Relaxed structures: P-6m2 LiPd(10-10) on Fm-3m InTe(100)

10 cells of LiPd(10-10) on 6 of InTe(100), with [1-216] along [011]; the film is strained by +0.7% and +0.4% in the plane and −0.2% along its normal. The learned potential PET-MAD placed the film on the substrate, for up to three pairs of terminations. DFT then relaxed up to 6 Å on each side of the interface, with the rest of the substrate held and the rest of the film rigid, and the same atoms of each slab alone.

The interface (24 In, 50 Li, 50 Pd and 24 Te atoms), relaxed in r2SCAN+rVV10:
148
Lattice="-8.7645 0 0 -4.3823 -13.1468 0 0 0 35.84" pbc="T T F"
Te -8.767 -8.769 6.965
Te -4.385 -8.769 6.965
Te -8.767 -4.387 6.965
Te -4.385 -4.387 6.965
Te -4.385 -0.005 6.965
Te -0.003 -0.005 6.965
In -10.959 -10.964 7.25
In -6.577 -10.964 7.25
In -6.577 -6.582 7.25
In -2.194 -6.582 7.25
In -6.577 -2.2 7.25
In -2.194 -2.2 7.25
In -8.763 -8.77 10.078
In -4.381 -8.77 10.078
In -8.763 -4.387 10.078
In -4.381 -4.387 10.078
In -8.763 -0.005 10.078
In -4.381 -0.005 10.078
Te -10.956 -10.959 10.262
Te -6.574 -10.959 10.262
Te -10.956 -6.577 10.262
Te -6.574 -6.577 10.262
Te -6.574 -2.195 10.262
Te -2.191 -2.195 10.262
Te -8.774 -13.112 13.324
Te -8.76 -8.792 13.325
In -10.913 -6.553 13.292
In -6.606 -6.496 13.274
In -6.535 -2.264 13.278
In -2.236 -2.205 13.298
In -6.511 -10.979 13.404
In -11.02 -10.925 13.394
Te -4.421 -8.687 13.394
Te -8.726 -0.068 13.4
Te -8.812 -4.326 13.523
Te -4.331 -4.434 13.568
In -8.977 -12.933 16.224
In -8.558 -8.948 16.224
In -4.561 -8.409 16.339
Te -6.871 -6.477 16.316
Te -6.29 -2.268 16.329
In -8.592 -0.321 16.344
Te -10.83 -6.942 16.366
Te -2.318 -1.797 16.374
Te -11.181 -10.94 16.635
Te -6.34 -10.946 16.668
In -9.004 -4.184 16.719
In -4.133 -4.561 16.773
Pd -8.764 -10.918 18.149
Pd -6.569 -4.334 18.301
Pd -9.658 -8.241 18.548
Pd -12.74 -12.185 18.626
Pd -4.832 -9.627 18.643
Pd -5.645 -6.959 18.578
Pd -10.551 -5.589 18.601
Pd -2.641 -3.076 18.637
Pd -7.513 -1.699 18.579
Pd -3.505 -0.436 18.556
Li -10.338 -12.849 19.075
Li -7.218 -8.957 19.078
Li -8.114 -6.284 19.112
Li -5.059 -2.376 19.126
Li -3.27 -7.618 19.173
Li -1.131 -1.05 19.177
Li -6.44 -11.592 19.313
Li -11.117 -10.224 19.277
Li -8.953 -3.661 19.434
Li -4.218 -5.006 19.474
Pd -8.383 -12.218 20.848
Pd -9.169 -9.601 20.84
Pd -5.221 -8.26 20.932
Pd -10.082 -6.958 20.934
Pd -6.167 -5.63 20.905
Pd -7.006 -3.039 20.902
Pd -3.087 -1.707 20.948
Pd -7.947 -0.402 20.928
Pd -4.395 -10.909 20.993
Pd -2.201 -4.338 20.98
Li -10.745 -11.581 21.647
Li -11.595 -8.936 21.644
Li -7.663 -7.634 21.584
Li -5.511 -1.03 21.586
Li -5.953 -12.881 21.656
Li -6.808 -10.227 21.654
Li -3.726 -6.331 21.692
Li -8.544 -5.023 21.689
Li -4.627 -3.642 21.697
Li -9.438 -2.341 21.684
Pd -8.775 -10.906 23.249
Pd -12.716 -12.234 23.293
Pd -4.832 -9.579 23.293
Pd -9.631 -8.292 23.253
Pd -5.719 -6.953 23.272
Pd -10.524 -5.659 23.298
Pd -6.584 -4.333 23.287
Pd -2.639 -3.011 23.299
Pd -7.449 -1.713 23.269
Pd -3.537 -0.374 23.26
Li -10.308 -12.878 24.082
Li -6.364 -11.563 24.082
Li -11.185 -10.249 24.082
Li -7.241 -8.934 24.082
Li -3.296 -7.619 24.082
Li -8.117 -6.305 24.082
Li -4.173 -4.99 24.082
Li -8.993 -3.675 24.082
Li -5.049 -2.361 24.082
Li -1.105 -1.046 24.082
Pd -8.333 -12.22 25.651
Pd -4.388 -10.906 25.651
Pd -9.209 -9.591 25.651
Pd -5.265 -8.276 25.651
Pd -10.085 -6.962 25.651
Pd -6.141 -5.647 25.651
Pd -2.197 -4.332 25.651
Pd -7.018 -3.018 25.651
Pd -3.074 -1.703 25.651
Pd -7.894 -0.388 25.651
Li -5.921 -12.874 26.48
Li -10.742 -11.559 26.48
Li -6.798 -10.245 26.48
Li -11.618 -8.93 26.48
Li -7.674 -7.615 26.48
Li -3.73 -6.301 26.48
Li -8.551 -4.986 26.48
Li -4.607 -3.671 26.48
Li -9.427 -2.357 26.48
Li -5.483 -1.042 26.48
Pd -12.712 -12.221 28.004
Pd -8.768 -10.906 28.004
Pd -4.824 -9.592 28.004
Pd -9.645 -8.277 28.004
Pd -5.7 -6.962 28.004
Pd -10.521 -5.648 28.004
Pd -6.577 -4.333 28.004
Pd -2.633 -3.018 28.004
Pd -7.453 -1.704 28.004
Pd -3.509 -0.389 28.004
Li -10.302 -12.879 28.943
Li -6.358 -11.564 28.943
Li -11.178 -10.249 28.943
Li -7.234 -8.935 28.943
Li -3.29 -7.62 28.943
Li -8.111 -6.305 28.943
Li -4.166 -4.991 28.943
Li -8.987 -3.676 28.943
Li -5.043 -2.361 28.943
Li -1.099 -1.047 28.943

The strained slab of P-6m2 LiPd(10-10) alone (50 Li and 50 Pd atoms), relaxed in r2SCAN+rVV10:
100
Lattice="-8.7645 0 0 -4.3823 -13.1468 0 0 0 24" pbc="T T F"
Pd -12.713 -12.216 6.863
Pd -8.769 -10.902 6.863
Pd -4.825 -9.587 6.863
Pd -9.646 -8.272 6.863
Pd -5.701 -6.957 6.864
Pd -10.521 -5.643 6.864
Pd -6.577 -4.328 6.864
Pd -2.633 -3.014 6.864
Pd -7.453 -1.698 6.864
Pd -3.509 -0.383 6.863
Li -10.303 -12.872 7.199
Li -6.36 -11.558 7.208
Li -11.18 -10.244 7.201
Li -7.236 -8.93 7.195
Li -3.292 -7.614 7.192
Li -8.112 -6.3 7.195
Li -4.168 -4.984 7.196
Li -8.988 -3.67 7.196
Li -5.044 -2.355 7.192
Li -1.1 -1.041 7.192
Pd -8.332 -12.217 9.151
Pd -4.388 -10.903 9.152
Pd -9.209 -9.589 9.151
Pd -5.264 -8.274 9.151
Pd -10.085 -6.959 9.151
Pd -6.141 -5.644 9.151
Pd -2.197 -4.33 9.151
Pd -7.018 -3.014 9.151
Pd -3.074 -1.7 9.151
Pd -7.894 -0.385 9.151
Li -5.923 -12.876 9.759
Li -10.743 -11.56 9.761
Li -6.799 -10.244 9.762
Li -11.619 -8.93 9.759
Li -7.675 -7.615 9.758
Li -3.731 -6.302 9.758
Li -8.551 -4.986 9.759
Li -4.608 -3.672 9.758
Li -9.43 -2.356 9.759
Li -5.484 -1.044 9.758
Pd -12.715 -12.219 11.47
Pd -8.771 -10.904 11.47
Pd -4.826 -9.589 11.47
Pd -9.647 -8.275 11.469
Pd -5.703 -6.96 11.47
Pd -10.523 -5.645 11.47
Pd -6.579 -4.331 11.47
Pd -2.636 -3.016 11.47
Pd -7.456 -1.701 11.47
Pd -3.512 -0.387 11.47
Li -10.305 -12.877 12.251
Li -6.361 -11.562 12.251
Li -11.181 -10.247 12.251
Li -7.237 -8.932 12.251
Li -3.293 -7.618 12.251
Li -8.113 -6.303 12.251
Li -4.169 -4.988 12.251
Li -8.99 -3.674 12.251
Li -5.046 -2.359 12.251
Li -1.102 -1.044 12.251
Pd -8.329 -12.219 13.821
Pd -4.385 -10.904 13.821
Pd -9.205 -9.589 13.821
Pd -5.261 -8.275 13.821
Pd -10.082 -6.96 13.821
Pd -6.138 -5.645 13.821
Pd -2.194 -4.331 13.821
Pd -7.014 -3.016 13.821
Pd -3.07 -1.701 13.821
Pd -7.891 -0.387 13.821
Li -5.918 -12.872 14.65
Li -10.738 -11.558 14.65
Li -6.794 -10.243 14.65
Li -11.615 -8.928 14.65
Li -7.671 -7.614 14.65
Li -3.727 -6.299 14.65
Li -8.547 -4.984 14.65
Li -4.603 -3.67 14.65
Li -9.424 -2.355 14.65
Li -5.48 -1.04 14.65
Pd -12.709 -12.22 16.173
Pd -8.764 -10.905 16.173
Pd -4.821 -9.59 16.173
Pd -9.641 -8.275 16.173
Pd -5.697 -6.961 16.173
Pd -10.517 -5.646 16.173
Pd -6.573 -4.331 16.173
Pd -2.629 -3.017 16.173
Pd -7.45 -1.702 16.173
Pd -3.506 -0.387 16.173
Li -10.298 -12.877 17.113
Li -6.354 -11.562 17.113
Li -11.175 -10.248 17.113
Li -7.23 -8.933 17.113
Li -3.286 -7.619 17.113
Li -8.107 -6.304 17.113
Li -4.163 -4.989 17.113
Li -8.983 -3.674 17.113
Li -5.039 -2.36 17.113
Li -1.095 -1.045 17.113
